Relaxed crystal structures

Ti2SnO4 (C2/m), relaxed in r2SCAN+U+rVV10:
{"group": "C2/m", "cell": {"a": 22.121, "b": 3.077, "c": 5.33, "beta": 94.54}, "sites": [["Ti", "4i", 0.1495, 0, 0.7163], ["Ti", "4i", 0.3433, 0, 0.7833], ["Sn", "2a", 0, 0, 0], ["Sn", "2d", 0, 0.5, 0.5], ["O", "4i", 0.104, 0, 0.0469], ["O", "4i", 0.193, 0, 0.3885], ["O", "4i", 0.3099, 0, 0.0946], ["O", "4i", 0.3952, 0, 0.4779]]}

Ti2SnO4 (P21/c), relaxed in r2SCAN+U+rVV10:
{"group": "P2_1/c", "cell": {"a": 3.139, "b": 10.877, "c": 9.78, "beta": 90.25}, "sites": [["Ti", "4e", 0.2416, 0.118, 0.4277], ["Ti", "4e", 0.2431, 0.6113, 0.4213], ["Sn", "4e", 0.3318, 0.1169, 0.7453], ["O", "4e", 0.2521, 0.5693, 0.9265], ["O", "4e", 0.2526, 0.5251, 0.6037], ["O", "4e", 0.2571, 0.2215, 0.0174], ["O", "4e", 0.2591, 0.6029, 0.2154]]}

Ti2SnO4 (Pmma), relaxed in r2SCAN+U+rVV10:
{"group": "Pmma", "cell": {"a": 6.466, "b": 2.969, "c": 47.509}, "sites": [["Ti", "2e", 0.25, 0, 0.0345], ["Ti", "2f", 0.75, 0.5, 0.0337], ["O", "4i", 0.5544, 0, 0.034], ["O", "2f", 0.25, 0.5, 0.0076], ["O", "2f", 0.25, 0.5, 0.061], ["Ti", "2e", 0.75, 0, 0.1019], ["Ti", "2f", 0.25, 0.5, 0.1028], ["O", "4i", 0.0546, 0, 0.1025], ["O", "2f", 0.75, 0.5, 0.0754], ["O", "2f", 0.75, 0.5, 0.1286], ["Ti", "2e", 0.25, 0, 0.1712], ["Ti", "2f", 0.75, 0.5, 0.1697], ["O", "4i", 0.5542, 0, 0.1704], ["O", "2f", 0.25, 0.5, 0.1443], ["O", "2f", 0.25, 0.5, 0.198], ["Ti", "2e", 0.75, 0, 0.2373], ["Ti", "2f", 0.25, 0.5, 0.2399], ["O", "4i", 0.0539, 0, 0.2398], ["O", "2f", 0.75, 0.5, 0.2113], ["O", "2f", 0.75, 0.5, 0.2667], ["Ti", "2e", 0.25, 0, 0.3092], ["Ti", "2f", 0.75, 0.5, 0.3043], ["O", "4i", 0.5597, 0, 0.3111], ["O", "2f", 0.25, 0.5, 0.2816], ["O", "2f", 0.25, 0.5, 0.3349], ["Sn", "2f", 0.25, 0.5, 0.381], ["Sn", "2f", 0.75, 0.5, 0.3862], ["Sn", "4j", 0.0063, 0.5, 0.4418], ["Sn", "2f", 0.25, 0.5, 0.502]]}

Sn (P6/mmm), relaxed in r2SCAN+U+rVV10:
{"group": "P6/mmm", "cell": {"a": 3.222, "c": 3.007}, "sites": [["Sn", "1a", 0, 0, 0]]}

Ti2SnO4 (P21), relaxed in r2SCAN+U+rVV10:
{"group": "P2_1", "cell": {"a": 2.967, "b": 4.588, "c": 67.231, "beta": 91.28}, "sites": [["Ti", "2a", 0.2586, 0.0014, 0.017], ["O", "2a", 0.7519, 0.1967, 0.0037], ["O", "2a", 0.7653, 0.8065, 0.0304], ["Ti", "2a", 0.7758, 0.5014, 0.0511], ["O", "2a", 0.2691, 0.3065, 0.0378], ["O", "2a", 0.2825, 0.6968, 0.0645], ["Ti", "2a", 0.293, 0.0013, 0.0852], ["O", "2a", 0.7863, 0.1968, 0.0718], ["O", "2a", 0.7997, 0.8066, 0.0985], ["Ti", "2a", 0.8102, 0.5013, 0.1192], ["O", "2a", 0.3035, 0.3066, 0.1059], ["O", "2a", 0.3169, 0.6971, 0.1326], ["Ti", "2a", 0.3274, 0.001, 0.1533], ["O", "2a", 0.8206, 0.1973, 0.14], ["O", "2a", 0.8341, 0.8068, 0.1667], ["Ti", "2a", 0.8446, 0.5009, 0.1874], ["O", "2a", 0.3379, 0.3068, 0.1741], ["O", "2a", 0.3513, 0.6985, 0.2007], ["Ti", "2a", 0.3617, 0, 0.2214], ["O", "2a", 0.8551, 0.1994, 0.2082], ["O", "2a", 0.8685, 0.806, 0.2347], ["Ti", "2a", 0.879, 0.5007, 0.2556], ["O", "2a", 0.3724, 0.3044, 0.2425], ["O", "2a", 0.3856, 0.7022, 0.2688], ["Ti", "2a", 0.396, 0.0013, 0.2893], ["O", "2a", 0.8899, 0.2106, 0.2771], ["O", "2a", 0.9031, 0.7801, 0.3034], ["Ti", "2a", 0.9128, 0.5071, 0.3226], ["O", "2a", 0.408, 0.2632, 0.3129], ["O", "2a", 0.421, 0.6417, 0.3388], ["Sn", "2a", 0.4339, -0.0418, 0.3639], ["Sn", "2a", 0.4451, 0.4893, 0.3941], ["Sn", "2a", 0.4613, -0.0277, 0.4241], ["Sn", "2a", 0.4769, 0.4863, 0.4547], ["Sn", "2a", 0.492, -0.018, 0.4844]]}

Ti2SnO4 (P-4), relaxed in r2SCAN+U+rVV10:
{"group": "P-4", "cell": {"a": 4.589, "c": 51.22}, "sites": [["Ti", "2g", 0, 0.5, 0.0145], ["O", "4h", 0.3045, 0.8045, 0.0145], ["Ti", "2g", 0.5, 0, 0.0434], ["O", "4h", 0.8045, 0.6955, 0.0434], ["Ti", "2g", 0, 0.5, 0.0723], ["O", "4h", 0.3045, 0.8045, 0.0723], ["Ti", "2g", 0.5, 0, 0.1012], ["O", "4h", 0.8045, 0.6955, 0.1012], ["Ti", "2g", 0, 0.5, 0.1301], ["O", "4h", 0.3046, 0.8046, 0.1301], ["Ti", "2g", 0.5, 0, 0.1591], ["O", "4h", 0.8045, 0.6956, 0.159], ["Ti", "2g", 0, 0.5, 0.1879], ["O", "4h", 0.3049, 0.8045, 0.188], ["Ti", "2g", 0.5, 0, 0.2169], ["O", "4h", 0.8049, 0.6962, 0.2168], ["Ti", "2g", 0, 0.5, 0.2456], ["O", "4h", 0.3062, 0.8035, 0.2461], ["Ti", "2g", 0.5, 0, 0.2749], ["O", "4h", 0.8008, 0.7041, 0.274], ["Ti", "2g", 0, 0.5, 0.3017], ["O", "4h", 0.3037, 0.7961, 0.3054], ["Sn", "2g", 0.5, 0, 0.3378], ["Sn", "2e", 0, 0, 0.37], ["Sn", "2g", 0, 0.5, 0.4032], ["Sn", "2f", 0.5, 0.5, 0.4357], ["Sn", "2g", 0.5, 0, 0.4679], ["Sn", "1b", 0, 0, 0.5]]}

Ti2SnO4 (Imm2), relaxed in r2SCAN+U+rVV10:
{"group": "Imm2", "cell": {"a": 2.967, "b": 147.879, "c": 4.58}, "sites": [["Ti", "4d", 0.5, 0.2423, 0.4982], ["O", "4d", 0, 0.2483, 0.3023], ["O", "4d", 0, 0.2362, 0.6944], ["Ti", "4d", 0, 0.2268, -0.0019], ["O", "4d", 0.5, 0.2328, 0.1944], ["O", "4d", 0.5, 0.2207, 0.8024], ["Ti", "4d", 0.5, 0.2113, 0.4983], ["O", "4d", 0, 0.2173, 0.3023], ["O", "4d", 0, 0.2052, 0.6946], ["Ti", "4d", 0, 0.1958, -0.0023], ["O", "4d", 0.5, 0.2017, 0.1948], ["O", "4d", 0.5, 0.1897, 0.8024], ["Ti", "4d", 0.5, 0.1803, 0.4984], ["O", "4d", 0, 0.1862, 0.3023], ["O", "4d", 0, 0.1741, 0.6952], ["Ti", "4d", 0, 0.1648, -0.0028], ["O", "4d", 0.5, 0.1707, 0.1955], ["O", "4d", 0.5, 0.1586, 0.8017], ["Ti", "4d", 0.5, 0.1493, 0.4989], ["O", "4d", 0, 0.1551, 0.3014], ["O", "4d", 0, 0.1431, 0.6957], ["Ti", "4d", 0, 0.1338, -0.003], ["O", "4d", 0.5, 0.1396, 0.1966], ["O", "4d", 0.5, 0.1275, 0.7977], ["Ti", "4d", 0.5, 0.1184, 0.5014], ["O", "4d", 0, 0.1239, 0.2958], ["O", "4d", 0, 0.112, 0.6932], ["Ti", "4d", 0, 0.1028, -0.002], ["O", "4d", 0.5, 0.1082, 0.1952], ["O", "4d", 0.5, 0.0965, 0.7774], ["Ti", "4d", 0.5, 0.0876, 0.5041], ["O", "4d", 0, 0.0922, 0.2588], ["O", "4d", 0, 0.0805, 0.6405], ["Sn", "4d", 0, 0.0691, 0.9781], ["Sn", "4d", 0, 0.0554, 0.5036], ["Sn", "4d", 0, 0.0415, 0.9874], ["Sn", "4d", 0, 0.0277, 0.4994], ["Sn", "4d", 0, 0.0139, 0.9918], ["Sn", "2a", 0, 0, 0.4963]]}

Ti2SnO4 (I41/a), relaxed in r2SCAN+U+rVV10:
{"group": "I4_1/a", "origin": 2, "cell": {"a": 6.325, "c": 9.149}, "sites": [["Ti", "8c", 0, 0, 0], ["Sn", "4b", 0, 0.25, 0.625], ["O", "16f", 0.0133, 0.0396, 0.2302]]}

Ti2SnO4 (Pmma), relaxed in r2SCAN+U+rVV10:
{"group": "Pmma", "cell": {"a": 6.466, "b": 2.958, "c": 28.885}, "sites": [["Ti", "2e", 0.25, 0, 0.2236], ["Ti", "2e", 0.25, 0, 0.4454], ["Ti", "2e", 0.25, 0, 0.6705], ["Ti", "2f", 0.25, 0.5, 0.334], ["Ti", "2f", 0.25, 0.5, 0.5575], ["Ti", "2f", 0.25, 0.5, 0.7844], ["Sn", "2a", 0, 0, 0], ["Sn", "2e", 0.25, 0, 0.094], ["Sn", "2e", 0.25, 0, 0.9025], ["O", "2e", 0.25, 0, 0.2857], ["O", "2e", 0.25, 0, 0.377], ["O", "2e", 0.25, 0, 0.5135], ["O", "2e", 0.25, 0, 0.6018], ["O", "2e", 0.25, 0, 0.7393], ["O", "2e", 0.25, 0, 0.8272], ["O", "4j", 0.0541, 0.5, 0.4444], ["O", "4j", 0.0539, 0.5, 0.6704], ["O", "4j", 0.0591, 0.5, 0.2129]]}
